Relaxed structures: I4/m Ti4O5(001) on P42/mnm RuO2(100)

2 cells of Ti4O5(001) on 6 of RuO2(100), with [1-10] along [010]; the film is strained by +0.1% and −4.1% in the plane and +1.8% along its normal. The learned potential PET-MAD placed the film on the substrate, for up to three pairs of terminations. DFT then relaxed up to 6 Å on each side of the interface, with the rest of the substrate held and the rest of the film rigid, and the same atoms of each slab alone.

The interface (132 O, 36 Ru and 48 Ti atoms), relaxed in r2SCAN+rVV10:
216
Lattice="0 8.9371 0 -9.3307 0 0 0 0 40.32" pbc="T T F"
O -6.221 1.589 7.374
O -3.111 1.589 7.374
O -0.001 1.589 7.374
O -6.221 6.058 7.374
O -3.111 6.058 7.374
O -0.001 6.058 7.374
Ru -7.776 2.157 8.302
Ru -4.666 2.157 8.302
Ru -1.556 2.157 8.302
Ru -7.776 6.625 8.302
Ru -4.666 6.625 8.302
Ru -1.556 6.625 8.302
O -9.329 3.132 9.147
O -6.219 3.132 9.147
O -3.109 3.132 9.147
O -9.329 7.601 9.147
O -6.219 7.601 9.147
O -3.109 7.601 9.147
O -7.775 0.871 9.674
O -4.665 0.871 9.674
O -1.555 0.871 9.674
O -7.775 5.34 9.674
O -4.665 5.34 9.674
O -1.555 5.34 9.674
Ru -6.22 0.006 10.543
Ru -3.11 0.006 10.543
Ru 0 0.006 10.543
Ru -6.22 4.475 10.543
Ru -3.11 4.475 10.543
Ru 0 4.475 10.543
O -7.775 3.604 11.412
O -4.665 3.604 11.412
O -1.554 3.604 11.412
O -7.775 8.073 11.412
O -4.665 8.073 11.412
O -1.554 8.073 11.412
O -6.22 1.369 11.922
O -3.11 1.369 11.922
O 0.001 1.369 11.922
O -6.22 5.838 11.922
O -3.11 5.838 11.922
O 0.001 5.838 11.922
Ru -7.776 2.234 12.786
Ru -4.665 2.234 12.786
Ru -1.555 2.234 12.786
Ru -7.776 6.703 12.786
Ru -4.665 6.703 12.786
Ru -1.555 6.703 12.786
O -6.221 3.104 13.655
O -3.11 3.104 13.655
O 0 3.104 13.655
O -6.221 7.572 13.655
O -3.11 7.572 13.655
O 0 7.572 13.655
O -7.776 0.869 14.151
O -4.665 0.869 14.151
O -1.555 0.869 14.151
O -7.776 5.338 14.151
O -4.665 5.338 14.151
O -1.555 5.338 14.151
Ru -6.221 0.008 15.011
Ru -3.113 0.013 15.011
Ru -0.001 0.019 15.008
Ru -0.002 4.441 15.025
Ru -6.22 4.455 15.019
Ru -3.106 4.45 15.026
O -7.772 8.078 15.849
O -1.558 8.092 15.834
O -7.774 3.573 15.897
O -4.657 3.578 15.877
O -1.562 3.559 15.918
O -4.67 8.072 15.87
O -9.32 5.825 16.347
O -6.25 1.348 16.439
O -0.023 1.34 16.449
O -6.189 5.834 16.353
O -3.102 5.843 16.355
O -3.122 1.322 16.47
Ru -7.765 6.728 17.191
Ru -4.642 6.711 17.227
Ru -1.535 6.762 17.177
Ru -1.554 2.219 17.349
Ru -7.827 2.258 17.303
Ru -4.696 2.261 17.253
O -9.315 7.616 17.922
O -3.112 7.625 17.997
O -6.205 3.123 18.125
O -0.017 3.168 18.15
O -6.205 7.557 18.068
O -3.133 3.079 18.151
O -7.656 5.361 18.541
O -4.588 5.37 18.61
O -1.534 5.453 18.587
O -4.819 1.007 18.848
O -7.964 0.949 18.859
O -1.52 0.99 18.961
Ru -3.003 4.515 19.412
Ru -9.26 4.627 19.35
Ru -6.133 4.492 19.465
Ru -6.572 8.84 19.453
Ru -3.171 8.933 19.542
Ru -0.079 8.706 19.747
O -4.856 7.842 20.198
O -4.504 3.391 20.349
O -7.768 3.541 20.292
O -8.897 6.634 20.323
O -1.808 7.796 20.373
O -1.406 3.663 20.482
Ti -4.759 1.484 20.681
Ti -5.683 7.59 21.749
Ti -4.569 4.68 21.779
O -6.489 5.721 21.799
Ti -9.158 0.397 21.926
Ti -2.646 8.381 21.896
Ti -7.447 3.858 21.978
Ti -8.448 6.536 21.962
O -1.646 1.174 22.145
Ti -1.222 3.067 22.113
O -4.615 0.343 22.378
O -3.887 6.644 22.368
O -8.58 2.215 22.458
O -5.72 3.122 22.514
O -9.213 4.768 22.544
O -7.497 8.241 22.51
O -2.901 3.86 22.572
O -0.789 7.63 22.593
Ti -4.717 0.514 24.335
O -0.932 3.045 24.406
O -4.681 4.79 24.374
Ti -3.804 6.571 24.439
O -5.54 7.528 24.374
O -2.881 8.435 24.401
O -9.293 0.308 24.472
O -6.609 1.285 24.458
Ti -8.49 2.114 24.549
Ti -5.683 3.062 24.454
O -7.551 3.961 24.487
Ti -2.743 3.952 24.495
Ti -0.074 4.947 24.496
O -1.933 5.769 24.481
O -8.434 6.696 24.526
Ti -1.022 7.555 24.513
Ti -7.339 8.404 24.52
O -3.808 2.249 24.589
O -4.723 0.34 26.422
Ti -4.729 4.974 26.432
Ti -0.078 0.521 26.471
O -1.921 1.289 26.533
Ti -1.052 3.027 26.494
O -5.59 3.061 26.525
O -0.086 4.811 26.493
O -6.547 5.774 26.518
Ti -5.704 7.532 26.469
Ti -2.753 8.463 26.523
Ti -3.76 2.086 26.646
O -8.407 2.269 26.64
Ti -7.418 4.022 26.568
O -2.903 3.99 26.596
Ti -8.383 6.551 26.611
O -3.748 6.728 26.591
O -0.906 7.52 26.55
O -7.562 8.468 26.603
O -0.104 0.378 28.533
Ti -4.662 0.523 28.491
O -4.77 4.847 28.533
Ti -9.327 4.991 28.491
O -6.536 1.316 28.603
Ti -5.615 3.026 28.558
O -0.917 3.144 28.595
O -1.871 5.785 28.603
Ti -0.949 7.495 28.558
O -5.582 7.613 28.595
Ti -8.409 2.083 28.735
O -3.67 2.258 28.739
O -7.505 3.957 28.678
Ti -2.813 4.085 28.687
Ti -3.744 6.552 28.735
O -8.335 6.727 28.739
O -2.84 8.425 28.678
Ti -7.479 8.554 28.687
O -4.672 0.385 30.59
Ti -9.251 0.527 30.644
O -0.007 4.854 30.59
Ti -4.586 4.995 30.644
O -1.79 1.326 30.725
O -8.187 2.237 30.724
O -5.514 3.124 30.688
O -2.728 3.985 30.737
O -6.456 5.795 30.725
O -3.522 6.706 30.724
O -0.849 7.593 30.688
O -7.393 8.454 30.737
Ti -0.837 3.037 30.769
Ti -7.399 4.091 30.831
Ti -5.502 7.506 30.769
Ti -2.733 8.559 30.831
Ti -3.667 2.102 30.854
Ti -8.332 6.57 30.854
Ti -4.429 0.49 32.639
Ti -5.545 3.12 32.649
Ti -9.094 4.958 32.639
Ti -0.879 7.588 32.649
Ti -8.379 2.197 32.658
Ti -2.574 3.954 32.665
Ti -3.714 6.665 32.658
Ti -7.239 8.423 32.665
O -9.135 0.361 32.798
O -4.47 4.829 32.798
O -0.785 3.134 32.899
O -7.345 3.944 32.95
O -5.45 7.603 32.899
O -2.68 8.412 32.95
O -6.425 1.325 32.953
O -3.652 2.324 32.965
O -1.76 5.793 32.953
O -8.318 6.792 32.965

The strained slab of I4/m Ti4O5(001) alone (60 O and 48 Ti atoms), relaxed in r2SCAN+rVV10:
108
Lattice="0 8.9371 0 -9.3307 0 0 0 0 24" pbc="T T F"
O -1.708 1.388 6.541
O -6.373 5.857 6.541
O -5.328 3.147 6.605
O -0.663 7.616 6.605
O -4.43 0.399 6.66
O -8.319 2.357 6.697
O -2.726 4.071 6.676
O -9.096 4.868 6.66
O -3.654 6.826 6.697
O -7.391 8.54 6.676
Ti -9.156 0.554 6.907
Ti -3.596 2.19 6.893
Ti -0.894 3.237 6.909
Ti -7.143 3.993 6.882
Ti -4.491 5.022 6.907
Ti -8.261 6.659 6.893
Ti -5.559 7.705 6.909
Ti -2.478 8.461 6.882
Ti -4.58 0.555 8.708
Ti -5.563 3.178 8.7
Ti -9.245 5.024 8.708
Ti -0.898 7.646 8.7
Ti -8.164 2.23 8.775
Ti -2.543 4.095 8.764
Ti -3.498 6.698 8.775
Ti -7.209 8.564 8.764
O -9.172 0.456 8.881
O -6.366 1.396 8.869
O -3.616 2.356 8.892
O -0.73 3.104 8.903
O -7.372 4.149 8.892
O -4.506 4.925 8.88
O -1.701 5.864 8.869
O -8.282 6.825 8.892
O -5.395 7.572 8.903
O -2.707 8.618 8.892
O -4.51 0.441 10.835
O -9.176 4.909 10.835
Ti -9.209 0.609 10.929
O -1.731 1.419 10.944
O -5.391 3.193 10.874
O -2.694 4.087 10.935
Ti -4.543 5.077 10.929
O -6.396 5.888 10.944
O -0.726 7.662 10.875
O -7.36 8.555 10.935
O -8.238 2.378 10.97
Ti -0.859 3.166 10.976
Ti -7.21 4.129 11.018
O -3.573 6.846 10.97
Ti -5.524 7.634 10.976
Ti -2.545 8.598 11.018
Ti -3.595 2.208 11.079
Ti -8.26 6.676 11.079
O -9.23 0.48 12.937
Ti -4.457 0.625 12.895
O -4.565 4.949 12.937
Ti -9.122 5.093 12.895
O -6.332 1.418 13.007
Ti -5.41 3.128 12.962
O -0.713 3.246 12.999
O -1.666 5.887 13.007
Ti -0.745 7.597 12.962
O -5.378 7.715 12.999
Ti -8.204 2.185 13.14
O -3.466 2.36 13.143
O -7.301 4.059 13.083
Ti -2.609 4.188 13.091
Ti -3.539 6.654 13.14
O -8.131 6.829 13.143
O -2.635 8.527 13.083
Ti -7.274 8.656 13.091
O -4.468 0.487 14.994
Ti -9.047 0.629 15.048
O -9.133 4.956 14.994
Ti -4.381 5.097 15.048
O -1.586 1.428 15.129
O -7.982 2.339 15.128
O -5.31 3.226 15.092
O -2.523 4.087 15.142
O -6.251 5.897 15.129
O -3.317 6.808 15.128
O -0.644 7.695 15.092
O -7.189 8.556 15.142
Ti -0.632 3.139 15.174
Ti -7.194 4.193 15.236
Ti -5.298 7.608 15.174
Ti -2.529 8.661 15.236
Ti -3.462 2.204 15.258
Ti -8.128 6.672 15.258
Ti -4.224 0.592 17.044
Ti -8.889 5.06 17.044
Ti -8.175 2.299 17.062
Ti -5.34 3.222 17.053
Ti -2.369 4.056 17.069
Ti -3.509 6.767 17.062
Ti -0.675 7.69 17.053
Ti -7.034 8.525 17.069
O -8.931 0.463 17.202
O -4.265 4.931 17.202
O -0.58 3.236 17.304
O -5.246 7.705 17.304
O -6.22 1.427 17.358
O -3.448 2.426 17.369
O -7.141 4.046 17.354
O -1.555 5.895 17.358
O -8.113 6.894 17.369
O -2.475 8.514 17.354
